Relaxed point defects in ScVO4 (I41/amd)

Each is one defect in a periodic cell, named by the atoms that it adds and removes. Nearby atoms may have rearranged, and its site needn't be the most stable one. Unless it was free, the lattice is the bulk crystal's, which may come from another functional.

N in place of one O atom (NO127Sc32V32, charge +2, atomic moments summing to 0.7 μB), relaxed in r2SCAN:
192
Lattice="-13.562 0 0 0 -13.562 0 -6.781 -6.781 12.2327" pbc="T T T"
O -11.492 -8.486 0.336
O -8.865 -8.481 0.314
O -4.692 -8.493 0.327
O -2.064 -8.498 0.33
O -8.852 -1.69 0.326
O -4.694 -1.693 0.317
O -11.463 -1.764 0.352
O -2.077 -1.693 0.391
Sc -13.576 -1.899 0.497
V -10.174 -11.867 0.739
Sc -6.771 -1.686 0.743
V -3.336 -11.894 0.756
Sc -13.559 -8.553 0.786
Sc -6.779 -8.468 0.762
V -10.197 -5.077 0.763
V -3.38 -5.092 0.773
O -13.508 -10.801 1.147
O -6.762 -13.168 1.185
O -6.756 -10.554 1.177
O -13.576 -6.468 1.222
O -6.791 -6.384 1.204
O -13.531 -3.813 1.179
O -6.778 -3.762 1.188
N -13.093 -13.749 1.811
O -10.162 -13.172 1.845
O -10.172 -10.558 1.842
O -3.348 -10.576 1.842
O -3.378 -13.189 1.874
O -10.188 -6.389 1.851
O -3.384 -6.409 1.858
O -10.208 -3.758 1.861
O -3.399 -3.784 1.877
V -6.752 -11.858 2.276
Sc -10.177 -8.472 2.278
Sc -3.394 -8.493 2.283
V -13.571 -5.139 2.287
V -6.794 -5.069 2.29
Sc -10.097 -1.68 2.265
Sc -3.466 -1.706 2.3
V -13.459 -11.924 2.418
O -12.429 -14.653 2.598
O -14.862 -8.564 2.709
O -12.264 -8.564 2.726
O -8.097 -8.477 2.697
O -5.475 -8.48 2.708
O -8.115 -1.676 2.725
O -5.508 -1.668 2.697
O -14.999 -1.736 2.919
O -14.836 -11.939 3.374
O -8.063 -11.85 3.374
O -5.451 -11.851 3.381
O -14.877 -5.085 3.383
O -12.263 -5.129 3.375
O -5.49 -5.083 3.394
O -8.111 -5.047 3.38
O -12.216 -11.719 3.513
V -6.797 -15.23 3.819
Sc -3.41 -11.869 3.823
Sc -10.085 -11.81 3.842
V -13.571 -8.505 3.826
V -6.791 -8.47 3.793
Sc -3.405 -5.085 3.822
Sc -10.188 -5.049 3.82
V -13.667 -15.188 3.916
O -10.158 -9.751 4.245
O -3.386 -9.792 4.237
O -3.376 -7.172 4.242
O -10.189 -7.13 4.25
O -10.335 -2.917 4.183
O -10.219 -13.887 4.256
O -3.443 -13.936 4.282
O -3.492 -3.006 4.273
O -13.435 -2.996 4.844
O -6.791 -13.924 4.915
O -6.794 -9.766 4.911
O -13.576 -7.169 4.891
O -6.801 -7.154 4.881
O -6.779 -2.982 4.893
O -13.699 -13.917 5.016
O -13.597 -9.788 4.957
V -10.23 -15.207 5.342
Sc -6.787 -11.841 5.347
V -3.385 -8.48 5.337
V -10.187 -8.44 5.343
Sc -13.577 -5.111 5.345
Sc -6.793 -5.072 5.308
V -3.422 -15.257 5.365
Sc -13.575 -11.805 5.512
O -15.66 -11.84 5.777
O -8.87 -11.83 5.759
O -4.718 -11.849 5.79
O -15.653 -5.055 5.764
O -11.499 -5.057 5.77
O -4.718 -5.102 5.789
O -8.885 -5.017 5.757
O -11.495 -11.852 5.872
O -15.643 -15.293 6.433
O -8.89 -15.259 6.396
O -11.496 -8.459 6.445
O -4.705 -8.466 6.416
O -8.875 -8.441 6.435
O -11.525 -15.18 6.452
O -4.719 -15.23 6.478
O -15.648 -8.471 6.455
Sc -6.789 -8.456 6.806
Sc -6.807 -15.211 6.864
V -16.967 -11.854 6.882
V -10.152 -11.839 6.908
Sc -13.572 -8.455 6.892
V -16.959 -5.073 6.871
V -10.188 -5.05 6.865
Sc -13.586 -15.23 6.99
O -13.574 -17.321 7.285
O -6.787 -17.301 7.271
O -6.802 -13.139 7.293
O -6.796 -10.509 7.32
O -13.566 -6.373 7.291
O -6.805 -6.37 7.255
O -13.576 -13.143 7.377
O -13.578 -10.538 7.35
O -16.968 -17.327 7.968
O -10.202 -17.301 7.954
O -16.936 -13.169 7.975
O -10.144 -13.158 7.995
O -16.96 -10.544 7.973
O -10.152 -10.528 7.999
O -16.933 -6.379 7.977
O -10.175 -6.361 7.968
V -6.788 -5.058 8.335
Sc -16.964 -15.248 8.413
Sc -10.179 -15.234 8.418
V -6.786 -11.834 8.396
Sc -16.93 -8.462 8.387
Sc -10.187 -8.444 8.395
V -13.563 -5.063 8.394
V -13.562 -11.835 8.476
O -14.873 -15.243 8.849
O -8.096 -15.237 8.807
O -12.246 -8.452 8.845
O -14.867 -8.446 8.847
O -8.094 -8.383 8.817
O -5.463 -8.394 8.806
O -12.265 -15.243 8.858
O -5.481 -15.233 8.858
O -14.869 -18.629 9.488
O -12.253 -18.625 9.493
O -8.083 -18.611 9.463
O -5.484 -18.628 9.458
O -8.086 -11.86 9.505
O -5.469 -11.866 9.482
O -12.24 -11.842 9.544
O -14.873 -11.846 9.557
Sc -16.938 -18.656 9.914
Sc -10.186 -18.655 9.917
V -6.801 -15.225 9.926
Sc -16.959 -11.879 9.941
V -13.555 -8.454 9.942
V -6.774 -8.4 9.874
V -13.57 -15.238 9.965
Sc -10.155 -11.872 9.963
O -16.971 -16.582 10.373
O -10.144 -16.584 10.368
O -16.957 -13.955 10.367
O -10.164 -13.959 10.377
O -16.942 -9.791 10.361
O -10.141 -9.782 10.397
O -16.968 -7.171 10.377
O -10.15 -7.166 10.368
O -6.784 -9.777 10.918
O -13.561 -16.557 11.04
O -6.796 -13.924 11.017
O -13.557 -9.765 11.036
O -13.552 -7.145 11.036
O -6.791 -16.526 11.058
O -13.561 -13.93 11.054
O -6.772 -7.165 11.095
Sc -6.762 -18.572 11.261
Sc -6.78 -11.886 11.418
Sc -13.537 -18.636 11.47
V -16.965 -15.267 11.464
V -10.159 -15.276 11.469
Sc -13.562 -11.845 11.503
V -16.945 -8.49 11.459
V -10.149 -8.469 11.475
O -18.29 -18.701 11.895
O -11.427 -18.656 11.882
O -8.771 -18.731 11.931
O -15.643 -18.643 11.88
O -18.281 -11.871 11.883
O -15.654 -11.856 11.925
O -11.472 -11.873 11.916
O -8.846 -11.861 11.907

Zn in place of one Sc atom (O48Sc11V12Zn, charge +1), loosely relaxed in r2SCAN:
72
Lattice="6.781 -6.781 0 3.3905 -3.3905 9.1745 -3.3905 -10.1715 3.0582" pbc="T T T"
V 3.359 -5.077 0.76
Sc 0.095 -1.598 0.787
O 0.069 -3.759 1.068
O 3.934 -10.647 1.863
O 3.289 -6.372 1.889
O 3.316 -3.77 1.859
V -0.206 -4.979 2.18
Sc 3.394 -8.42 2.362
O -1.311 -8.463 2.694
O 1.284 -1.704 2.707
O 4.813 -11.408 2.777
O 1.297 -8.416 2.759
O 5.466 -8.448 2.787
O -1.249 -11.864 3.405
O 1.376 -11.85 3.417
O 0.941 -5.022 3.422
V -0.032 -8.428 3.828
Sc 3.324 -5.066 3.769
V 6.786 -8.489 3.858
O 3.404 -13.887 4.225
Zn 3.219 -11.87 4.178
O 3.311 -9.78 4.188
O 3.388 -7.151 4.246
O 3.399 -16.51 4.263
O -0.022 -9.742 4.935
O 6.826 -7.176 4.946
O -0.079 -7.107 4.917
O 6.75 -9.805 4.957
V 3.366 -15.176 5.347
V 3.382 -8.499 5.306
Sc -0.02 -11.842 5.382
Sc 6.86 -11.851 5.562
O 2.148 -5.063 5.705
O 4.754 -11.861 5.761
O 4.766 -5.07 5.789
O 2.037 -11.825 5.989
O 2.025 -15.211 6.406
O 4.697 -8.553 6.413
O 2.076 -8.512 6.402
O 4.662 -15.226 6.479
Sc -0.017 -8.504 6.833
V 3.446 -5.098 6.848
V 3.467 -11.875 6.921
Sc 6.788 -8.488 6.891
O -0.047 -13.186 7.276
O -0.116 -10.564 7.342
O 6.915 -13.194 7.364
O 6.784 -10.592 7.4
O 3.417 -6.458 7.843
O 3.496 -13.195 7.991
O 3.453 -3.842 8.029
O 3.549 -10.605 8.067
Sc 3.435 -8.51 8.286
Sc 3.427 -15.267 8.422
V -0.008 -11.907 8.412
V 6.851 -11.909 8.496
O 1.347 -8.668 8.746
O 5.472 -8.474 8.804
O 5.528 -15.139 8.869
O 8.085 -8.496 8.882
O 1.355 -11.959 9.435
O 5.478 -18.821 9.524
O 8.178 -11.836 9.543
O 5.579 -12.039 9.646
V 6.862 -15.401 9.864
Sc 3.414 -11.898 9.962
O 3.461 -16.579 10.387
O 3.449 -13.954 10.395
O 3.301 -9.754 10.413
O 6.701 -16.781 10.756
Sc 6.769 -18.735 11.478
V 3.469 -15.267 11.492

Zn in place of one Sc atom (O128Sc31V32Zn, charge -1), relaxed in r2SCAN:
192
Lattice="-13.562 0 0 0 -13.562 0 -6.781 -6.781 12.2327" pbc="T T T"
O -8.887 -8.476 0.331
O -4.675 -8.477 0.33
O -11.482 -1.693 0.329
O -8.858 -1.693 0.326
O -4.703 -1.695 0.328
O -2.079 -1.696 0.327
O -11.527 -8.476 0.356
O -2.035 -8.478 0.357
V -10.173 -11.865 0.764
V -3.395 -11.868 0.764
Zn -13.561 -8.481 0.786
Sc -6.781 -8.475 0.76
V -10.17 -5.083 0.763
V -3.392 -5.085 0.763
Sc -13.562 -1.696 0.766
Sc -6.781 -1.694 0.764
O -13.565 -13.156 1.199
O -6.785 -13.178 1.199
O -6.785 -10.554 1.2
O -13.565 -10.518 1.171
O -13.563 -6.436 1.167
O -6.782 -6.395 1.199
O -13.563 -3.797 1.201
O -6.782 -3.771 1.2
O -10.172 -13.18 1.855
O -3.392 -13.182 1.855
O -10.168 -10.559 1.864
O -3.397 -10.561 1.864
O -10.165 -6.391 1.862
O -3.394 -6.392 1.862
O -10.169 -3.769 1.856
O -3.39 -3.771 1.856
V -6.784 -11.866 2.296
V -13.563 -11.821 2.269
Sc -10.194 -8.475 2.295
Sc -3.369 -8.476 2.294
V -13.561 -5.135 2.268
V -6.78 -5.084 2.296
Sc -10.174 -1.693 2.29
Sc -3.39 -1.695 2.29
O -8.093 -8.474 2.722
O -5.471 -8.474 2.718
O -14.873 -1.695 2.72
O -12.253 -1.694 2.718
O -8.094 -1.693 2.726
O -5.47 -1.693 2.723
O -14.933 -8.476 2.859
O -12.196 -8.475 2.852
O -8.095 -11.87 3.389
O -5.47 -11.87 3.386
O -14.873 -11.837 3.38
O -12.252 -11.837 3.378
O -14.871 -5.119 3.379
O -12.249 -5.118 3.377
O -8.092 -5.082 3.388
O -5.467 -5.081 3.386
V -13.562 -15.257 3.817
V -6.781 -15.256 3.82
Sc -10.183 -11.862 3.819
Sc -3.382 -11.862 3.819
V -6.78 -8.474 3.813
Sc -10.18 -5.088 3.819
Sc -3.379 -5.089 3.818
V -13.562 -8.476 3.856
O -3.382 -3.006 4.249
O -10.182 -13.943 4.251
O -3.383 -13.943 4.251
O -10.14 -9.794 4.272
O -3.427 -9.795 4.273
O -10.139 -7.156 4.273
O -3.426 -7.155 4.274
O -10.182 -3.006 4.25
O -13.561 -13.945 4.91
O -6.781 -13.942 4.911
O -6.78 -9.788 4.909
O -6.78 -7.162 4.911
O -13.561 -3.007 4.908
O -6.78 -3.008 4.909
O -13.559 -9.788 4.966
O -13.561 -7.165 4.968
V -10.181 -15.256 5.347
V -3.381 -15.256 5.346
Sc -13.563 -11.855 5.339
Sc -13.563 -5.097 5.338
Sc -6.783 -11.862 5.353
V -10.166 -8.476 5.356
V -3.397 -8.475 5.355
Sc -6.782 -5.087 5.353
O -15.64 -11.87 5.784
O -11.487 -11.871 5.785
O -8.863 -11.872 5.787
O -4.703 -11.871 5.787
O -15.639 -5.079 5.782
O -11.487 -5.08 5.785
O -8.862 -5.078 5.786
O -4.702 -5.077 5.788
O -15.635 -15.256 6.446
O -11.488 -15.256 6.449
O -8.86 -15.256 6.422
O -4.701 -15.256 6.422
O -15.649 -8.476 6.456
O -11.474 -8.476 6.458
O -8.856 -8.476 6.454
O -4.705 -8.475 6.456
Sc -13.562 -15.256 6.88
Sc -6.781 -15.256 6.879
V -16.951 -11.868 6.88
V -10.176 -11.869 6.88
Sc -13.562 -8.475 6.883
Sc -6.781 -8.475 6.88
V -16.95 -5.081 6.879
V -10.175 -5.082 6.88
O -13.564 -17.33 7.313
O -6.783 -17.344 7.303
O -13.564 -13.182 7.313
O -6.782 -13.167 7.303
O -13.564 -10.554 7.339
O -6.784 -10.55 7.305
O -13.564 -6.395 7.337
O -6.782 -6.399 7.304
O -16.946 -17.333 7.977
O -10.177 -17.334 7.976
O -16.947 -13.179 7.975
O -10.177 -13.18 7.976
O -16.946 -10.555 7.974
O -10.179 -10.556 7.973
O -16.945 -6.395 7.97
O -10.178 -6.397 7.971
Sc -16.966 -15.256 8.423
Sc -10.16 -15.257 8.423
V -13.563 -11.875 8.414
V -6.782 -11.858 8.405
Sc -16.957 -8.474 8.408
Sc -10.17 -8.476 8.408
V -13.564 -5.075 8.413
V -6.782 -5.091 8.405
O -8.094 -15.257 8.793
O -5.472 -15.259 8.792
O -12.25 -8.474 8.849
O -5.47 -8.474 8.85
O -14.876 -15.256 8.852
O -12.251 -15.256 8.85
O -14.877 -8.474 8.851
O -8.096 -8.475 8.851
O -8.101 -18.683 9.488
O -5.461 -18.682 9.485
O -14.875 -18.638 9.511
O -12.25 -18.638 9.508
O -14.874 -11.876 9.511
O -12.25 -11.876 9.509
O -8.101 -11.83 9.487
O -5.46 -11.829 9.485
Sc -16.957 -18.635 9.941
Sc -10.168 -18.637 9.941
V -13.563 -15.256 9.943
V -6.782 -15.258 9.906
Sc -16.957 -11.875 9.942
Sc -10.167 -11.877 9.942
V -13.563 -8.475 9.94
V -6.782 -8.476 9.948
O -16.986 -16.566 10.381
O -10.142 -16.568 10.381
O -16.985 -13.945 10.383
O -10.14 -13.947 10.383
O -16.949 -9.786 10.372
O -10.178 -9.788 10.372
O -16.95 -7.16 10.373
O -10.178 -7.163 10.373
O -6.781 -16.629 10.901
O -6.78 -13.885 10.898
O -13.562 -16.567 11.041
O -13.562 -13.947 11.042
O -13.562 -9.788 11.035
O -6.78 -9.787 11.04
O -13.562 -7.163 11.036
O -6.781 -7.166 11.041
Sc -13.565 -18.645 11.469
Sc -6.784 -18.623 11.467
V -17.004 -15.257 11.493
V -10.12 -15.258 11.493
Sc -13.563 -11.867 11.469
Sc -6.782 -11.892 11.467
V -16.952 -8.473 11.464
V -10.173 -8.476 11.464
O -18.262 -18.651 11.898
O -8.87 -18.653 11.897
O -15.641 -18.645 11.903
O -11.491 -18.647 11.906
O -18.259 -11.858 11.898
O -15.638 -11.864 11.903
O -11.488 -11.866 11.905
O -8.867 -11.861 11.896

Ca in place of one Sc atom (CaO48Sc11V12, charge +1), loosely relaxed in r2SCAN:
72
Lattice="6.781 -6.781 0 3.3905 -3.3905 9.1745 -3.3905 -10.1715 3.0582" pbc="T T T"
V 3.374 -5.059 0.749
Sc 0.01 -1.66 0.784
O 0.187 -3.804 0.976
O 4.004 -10.656 1.882
O 3.303 -6.355 1.865
O 3.318 -3.755 1.855
V -0.064 -4.986 2.135
Sc 3.405 -8.372 2.351
O 5.04 -11.263 2.728
O -1.295 -8.502 2.686
O 1.299 -1.767 2.729
O 5.483 -8.456 2.754
O 1.308 -8.418 2.772
O -1.402 -11.877 3.338
O 1.052 -5.011 3.403
O 1.145 -11.84 3.482
V 6.79 -8.513 3.85
V -0.026 -8.429 3.827
Sc 3.319 -5.015 3.765
Ca 3.267 -11.918 3.979
O 3.345 -9.631 4.139
O 3.45 -14.109 4.214
O 3.4 -7.059 4.247
O 3.406 -16.636 4.324
O 6.828 -7.193 4.93
O -0.098 -7.085 4.889
O 6.729 -9.825 4.957
O -0.038 -9.729 4.952
V 3.385 -8.405 5.297
V 3.385 -15.311 5.4
Sc -0.012 -11.835 5.383
Sc 6.854 -11.852 5.566
O 2.127 -5.018 5.7
O 4.757 -11.889 5.815
O 4.753 -5.038 5.815
O 2.048 -11.835 5.993
O 2.029 -15.245 6.435
O 2.066 -8.485 6.375
O 4.698 -8.515 6.408
O 4.676 -15.272 6.543
Sc -0.009 -8.504 6.826
V 3.412 -5.073 6.849
V 3.457 -11.886 6.948
Sc 6.783 -8.494 6.88
O -0.03 -13.157 7.286
O 6.896 -13.204 7.363
O 6.774 -10.597 7.402
O -0.11 -10.536 7.363
O 3.337 -6.454 7.813
O 3.476 -13.208 8.02
O 3.373 -3.829 8.035
O 3.536 -10.598 8.072
Sc 3.462 -8.503 8.252
Sc 3.415 -15.279 8.444
V -0.015 -11.882 8.423
V 6.807 -11.918 8.493
O 1.373 -8.685 8.74
O 5.499 -8.486 8.776
O 8.104 -8.482 8.886
O 5.538 -15.127 8.951
O 5.471 -18.767 9.532
O 1.337 -11.922 9.459
O 5.544 -12.041 9.648
O 8.122 -11.854 9.552
V 6.909 -15.403 9.872
Sc 3.397 -11.913 9.961
O 3.42 -16.587 10.365
O 3.4 -13.957 10.394
O 3.338 -9.793 10.427
O 6.756 -16.715 10.887
Sc 6.786 -18.741 11.518
V 3.326 -15.276 11.474

Ca in place of one Sc atom (CaO128Sc31V32, charge -1), relaxed in r2SCAN:
192
Lattice="-13.562 0 0 0 -13.562 0 -6.781 -6.781 12.2327" pbc="T T T"
O -8.786 -8.484 0.305
O -4.767 -8.485 0.312
O -11.469 -1.702 0.327
O -8.846 -1.703 0.326
O -4.7 -1.705 0.328
O -2.077 -1.704 0.326
O -11.337 -8.484 0.373
O -2.216 -8.489 0.37
Sc -13.555 -1.699 0.741
V -10.166 -11.875 0.764
V -3.388 -11.876 0.764
Ca -13.558 -8.48 0.764
Sc -6.777 -8.484 0.788
V -10.165 -5.091 0.764
V -3.387 -5.093 0.764
Sc -6.773 -1.703 0.765
O -13.557 -13.251 1.22
O -6.776 -13.192 1.201
O -13.559 -10.701 1.157
O -6.777 -10.569 1.203
O -6.775 -6.399 1.201
O -13.556 -6.26 1.156
O -6.775 -3.777 1.202
O -13.556 -3.708 1.22
O -10.166 -13.191 1.853
O -3.385 -13.192 1.852
O -10.157 -10.571 1.87
O -3.395 -10.573 1.871
O -10.157 -6.395 1.87
O -3.393 -6.397 1.869
O -10.164 -3.776 1.853
O -3.385 -3.778 1.853
V -13.555 -11.935 2.304
V -6.774 -11.881 2.296
Sc -10.18 -8.483 2.286
Sc -3.381 -8.485 2.285
V -6.773 -5.089 2.296
V -13.553 -5.026 2.302
Sc -10.172 -1.701 2.292
Sc -3.384 -1.703 2.291
O -8.092 -8.482 2.735
O -5.466 -8.483 2.736
O -14.879 -1.7 2.742
O -12.238 -1.699 2.741
O -8.091 -1.702 2.725
O -5.464 -1.702 2.724
O -14.912 -8.48 2.844
O -12.209 -8.481 2.844
O -14.871 -11.881 3.402
O -12.238 -11.88 3.402
O -8.086 -11.88 3.39
O -5.462 -11.88 3.389
O -14.87 -5.082 3.401
O -12.238 -5.081 3.401
O -8.085 -5.089 3.39
O -5.461 -5.089 3.388
V -13.558 -15.261 3.823
V -6.777 -15.264 3.818
Sc -10.169 -11.871 3.824
Sc -3.379 -11.871 3.823
V -6.779 -8.483 3.827
Sc -10.169 -5.097 3.823
Sc -3.378 -5.097 3.823
V -13.561 -8.48 3.875
O -10.168 -3.017 4.25
O -3.385 -3.017 4.249
O -10.168 -13.951 4.252
O -3.385 -13.951 4.252
O -10.144 -9.804 4.275
O -3.411 -9.804 4.275
O -10.144 -7.165 4.278
O -3.411 -7.165 4.278
O -13.557 -13.951 4.92
O -6.776 -13.952 4.91
O -6.777 -9.796 4.92
O -6.777 -7.169 4.92
O -13.556 -3.01 4.92
O -6.775 -3.014 4.91
O -13.559 -9.798 4.97
O -13.559 -7.164 4.971
V -10.172 -15.266 5.342
V -3.377 -15.266 5.342
Sc -13.56 -11.869 5.356
Sc -6.779 -11.873 5.353
V -10.162 -8.485 5.359
V -3.388 -8.485 5.358
Sc -13.56 -5.09 5.355
Sc -6.779 -5.091 5.353
O -15.638 -11.873 5.792
O -11.482 -11.873 5.795
O -8.855 -11.876 5.785
O -4.702 -11.875 5.787
O -15.637 -5.092 5.79
O -11.482 -5.092 5.795
O -8.855 -5.09 5.784
O -4.701 -5.089 5.787
O -15.632 -15.265 6.443
O -11.478 -15.264 6.445
O -8.852 -15.265 6.419
O -4.696 -15.264 6.42
O -15.64 -8.484 6.459
O -11.472 -8.483 6.459
O -8.851 -8.484 6.453
O -4.699 -8.484 6.454
Sc -13.555 -15.265 6.88
Sc -6.774 -15.264 6.87
V -16.952 -11.87 6.88
V -10.166 -11.87 6.881
Sc -13.556 -8.484 6.89
Sc -6.775 -8.484 6.88
V -16.951 -5.094 6.88
V -10.166 -5.094 6.88
O -13.558 -17.342 7.317
O -6.776 -17.348 7.303
O -13.557 -13.188 7.317
O -6.776 -13.18 7.302
O -13.558 -10.562 7.342
O -6.776 -10.559 7.308
O -13.557 -6.405 7.341
O -6.776 -6.407 7.307
O -16.948 -17.341 7.967
O -10.166 -17.341 7.967
O -16.947 -13.185 7.969
O -10.167 -13.185 7.97
O -16.945 -10.559 7.975
O -10.169 -10.559 7.975
O -16.945 -6.405 7.976
O -10.169 -6.405 7.976
Sc -16.952 -15.262 8.405
Sc -10.17 -15.262 8.406
V -13.554 -11.882 8.419
V -6.774 -11.871 8.403
Sc -16.949 -8.481 8.408
Sc -10.169 -8.481 8.408
V -13.555 -5.087 8.419
V -6.774 -5.096 8.403
O -14.871 -15.263 8.842
O -12.25 -15.263 8.84
O -8.097 -15.262 8.791
O -5.462 -15.262 8.79
O -8.091 -8.481 8.843
O -5.464 -8.481 8.841
O -14.871 -8.482 8.853
O -12.246 -8.483 8.851
O -14.869 -18.654 9.511
O -12.241 -18.654 9.51
O -8.093 -18.679 9.486
O -5.454 -18.678 9.485
O -14.868 -11.875 9.51
O -12.241 -11.875 9.51
O -8.093 -11.85 9.485
O -5.454 -11.85 9.485
Sc -16.949 -18.651 9.938
Sc -10.161 -18.652 9.938
V -13.56 -15.263 9.938
V -6.78 -15.262 9.886
Sc -16.949 -11.879 9.938
Sc -10.161 -11.88 9.938
V -13.558 -8.482 9.944
V -6.777 -8.481 9.934
O -16.941 -16.581 10.358
O -10.18 -16.582 10.358
O -10.177 -13.95 10.362
O -16.942 -13.949 10.36
O -16.942 -9.796 10.371
O -10.171 -9.797 10.372
O -16.943 -7.172 10.373
O -10.172 -7.173 10.373
O -6.777 -16.614 10.915
O -6.777 -13.911 10.918
O -13.558 -16.584 11.019
O -13.557 -13.943 11.02
O -13.556 -9.796 11.036
O -6.775 -9.794 11.025
O -13.556 -7.169 11.037
O -6.776 -7.169 11.027
Sc -13.559 -18.65 11.469
Sc -6.778 -18.643 11.475
V -16.885 -15.266 11.457
V -10.233 -15.268 11.459
Sc -13.558 -11.876 11.469
Sc -6.776 -11.88 11.474
V -16.939 -8.485 11.465
V -10.17 -8.486 11.465
O -18.252 -18.662 11.893
O -15.633 -18.655 11.906
O -11.486 -18.656 11.91
O -8.866 -18.663 11.89
O -18.25 -11.864 11.892
O -15.631 -11.874 11.907
O -11.484 -11.874 11.909
O -8.864 -11.865 11.89

Ru in place of one V atom (O48RuSc12V11, charge -3, atomic moments summing to 1.8 μB), loosely relaxed in r2SCAN:
72
Lattice="6.781 -6.781 0 3.3905 -3.3905 9.1745 -3.3905 -10.1715 3.0582" pbc="T T T"
V 3.424 -5.072 0.762
Sc -0.008 -1.628 0.753
O -0.015 -3.728 1.274
O 3.475 -10.508 1.907
O 3.488 -6.379 1.876
O 3.464 -3.758 1.856
Sc 3.412 -8.442 2.307
V 0.028 -5.091 2.285
O -1.245 -8.438 2.629
O 5.487 -8.402 2.692
O 1.323 -1.635 2.743
O 1.357 -8.451 2.794
O 1.37 -5.137 3.326
O -1.308 -11.889 3.413
O 5.513 -11.914 3.414
O 1.333 -11.838 3.393
Sc 3.421 -11.964 3.812
V -0.012 -8.475 3.82
V 6.779 -8.467 3.824
Sc 3.483 -5.12 3.83
O 3.44 -16.55 3.943
O 3.345 -13.988 3.97
O 3.432 -7.208 4.233
O 3.436 -9.847 4.318
O 6.759 -9.839 4.845
O -0.057 -9.803 4.9
O -0.073 -7.187 4.96
O 6.744 -7.234 5.014
Sc 6.749 -11.893 5.34
Ru 3.41 -15.284 5.352
Sc -0.001 -11.863 5.353
V 3.396 -8.507 5.36
O 2.028 -5.177 5.737
O 4.679 -11.965 5.771
O 2.059 -11.943 5.795
O 4.676 -5.174 5.886
O 2.04 -8.47 6.384
O 4.677 -8.465 6.513
O 2.116 -15.205 6.737
O 4.678 -15.302 6.759
V 3.375 -11.903 6.887
Sc -0.072 -8.469 6.895
Sc 6.773 -8.457 6.885
V 3.312 -5.153 6.878
O -0.035 -13.2 7.315
O 6.745 -13.169 7.345
O 0.017 -10.559 7.291
O 6.729 -10.55 7.27
O 3.315 -3.767 7.829
O 3.387 -10.532 7.906
O 3.403 -13.124 8.089
O 3.34 -6.41 8.054
Sc 3.381 -15.259 8.424
V -0.011 -11.872 8.39
V 6.752 -11.834 8.41
Sc 3.391 -8.478 8.407
O 8.035 -8.486 8.736
O 1.32 -8.43 8.768
O 5.441 -8.471 8.918
O 5.463 -15.195 8.98
O 5.442 -18.627 9.457
O 1.314 -11.862 9.466
O 8.085 -11.831 9.477
O 5.469 -11.815 9.55
V 6.844 -15.183 9.942
Sc 3.372 -11.86 9.938
O 3.374 -9.759 10.304
O 3.386 -16.569 10.409
O 3.371 -13.917 10.428
O 6.859 -16.541 10.945
Sc 6.787 -18.638 11.456
V 3.396 -15.248 11.489

Ru in place of one V atom (O48RuSc12V11, charge -1), loosely relaxed in r2SCAN:
72
Lattice="6.781 -6.781 0 3.3905 -3.3905 9.1745 -3.3905 -10.1715 3.0582" pbc="T T T"
V 3.386 -5.077 0.762
Sc -0.003 -1.647 0.762
O -0.024 -3.746 1.243
O 3.435 -10.531 1.887
O 3.436 -6.391 1.856
O 3.431 -3.771 1.864
Sc 3.407 -8.464 2.297
V -0.001 -5.089 2.286
O -1.265 -8.467 2.684
O 5.48 -8.421 2.719
O 1.313 -1.645 2.728
O 1.341 -8.46 2.754
O 1.328 -5.119 3.35
O -1.305 -11.887 3.403
O 1.319 -11.852 3.384
O 5.488 -11.886 3.406
Sc 3.404 -11.927 3.819
V 0.007 -8.48 3.819
V 6.785 -8.475 3.825
Sc 3.405 -5.1 3.831
O 3.383 -16.551 4.044
O 3.375 -13.973 4.053
O 3.397 -7.19 4.243
O 3.42 -9.821 4.29
O -0.02 -9.798 4.906
O 6.779 -9.819 4.876
O -0.032 -7.18 4.932
O 6.781 -7.205 4.965
Sc 6.767 -11.886 5.343
Ru 3.4 -15.267 5.395
Sc -0.002 -11.869 5.356
V 3.407 -8.493 5.351
O 2.072 -11.92 5.787
O 4.69 -11.931 5.782
O 2.054 -5.125 5.756
O 4.689 -5.115 5.843
O 2.077 -8.477 6.418
O 4.705 -8.468 6.47
O 2.056 -15.264 6.645
O 4.737 -15.271 6.65
V 3.382 -11.885 6.883
Sc -0.001 -8.471 6.895
Sc 6.786 -8.463 6.885
V 3.351 -5.122 6.881
O -0.036 -13.181 7.313
O 6.777 -13.165 7.324
O 0.021 -10.558 7.31
O 6.753 -10.547 7.299
O 3.395 -10.542 7.932
O 3.362 -3.778 7.907
O 3.392 -13.152 8.026
O 3.37 -6.409 8.01
Sc 3.387 -15.261 8.424
V -0.003 -11.868 8.405
V 6.768 -11.849 8.408
Sc 3.376 -8.474 8.404
O 8.038 -8.47 8.787
O 1.31 -8.446 8.801
O 5.464 -15.222 8.922
O 5.433 -8.467 8.889
O 5.459 -18.635 9.487
O 1.319 -11.874 9.483
O 5.466 -11.851 9.518
O 8.085 -11.858 9.492
V 6.811 -15.217 9.944
Sc 3.379 -11.865 9.939
O 3.362 -9.774 10.334
O 3.385 -16.565 10.385
O 3.379 -13.931 10.4
O 6.822 -16.555 10.982
Sc 6.777 -18.643 11.484
V 3.391 -15.252 11.477
